Relaxed structures: Fm-3m LiI(110) on F-43m InAs(110)

1 cell of LiI(110) on 1 of InAs(110), with [1-10] along [1-10]; the film is strained by +2.0% and +2.0% in the plane and −0.9% along its normal. The learned potential PET-MAD placed the film on the substrate, for up to three pairs of terminations. DFT then relaxed up to 6 Å on each side of the interface, with the rest of the substrate held and the rest of the film rigid, and the same atoms of each slab alone.

The interface (11 As, 9 I, 11 In and 9 Li atoms), relaxed in r2SCAN+rVV10:
40
Lattice="4.3047 0 0 0 6.0877 0 0 0 53.76" pbc="T T F"
As 2.158 1.722 6.562
In 0.003 0.433 7.294
In 2.162 3.034 8.873
As 0.009 4.554 8.995
In 0.003 0.021 11.148
As 2.156 1.553 11.088
In 2.152 3.044 13.265
As 0 4.566 13.265
In 0 0 15.417
As 2.152 1.522 15.417
In 2.152 3.044 17.569
As 0 4.566 17.569
In 0 0 19.722
As 2.152 1.522 19.722
In 2.152 3.044 21.874
As 0 4.566 21.874
In 4.288 0.024 23.991
As 2.137 1.544 24.048
As 4.285 4.538 26.109
In 2.134 3.027 26.254
In 4.247 0.242 27.983
As 2.095 1.679 28.5
I 3.977 4.843 30.617
Li 3.606 2.063 30.689
Li 1.741 4.984 32.595
I 1.616 1.852 32.677
I 3.789 4.905 34.735
Li 3.767 1.875 34.754
I 1.632 1.866 36.82
Li 1.632 4.91 36.82
Li 3.784 1.866 38.912
I 3.784 4.91 38.912
I 1.632 1.866 41.004
Li 1.632 4.91 41.004
Li 3.784 1.876 42.98
I 3.782 4.908 43.062
I 1.635 1.868 45.102
Li 1.643 4.921 45.381
Li 3.787 1.878 46.836
I 3.793 4.908 47.261

The strained slab of Fm-3m LiI(110) alone (9 I and 9 Li atoms), relaxed in r2SCAN+rVV10:
18
Lattice="4.3047 0 0 0 6.0877 0 0 0 30.24" pbc="T T F"
I 3.814 4.912 6.767
Li 3.799 2.138 7.226
Li 1.663 4.932 8.643
I 1.649 1.858 8.927
I 3.789 4.909 10.975
Li 3.776 1.879 11.071
I 1.629 1.867 13.031
Li 1.629 4.911 13.031
Li 3.781 1.867 15.123
I 3.781 4.911 15.123
I 1.629 1.867 17.215
Li 1.629 4.911 17.215
Li 3.781 1.876 19.191
I 3.779 4.909 19.273
I 1.632 1.868 21.313
Li 1.639 4.921 21.592
Li 3.784 1.879 23.047
I 3.789 4.909 23.473
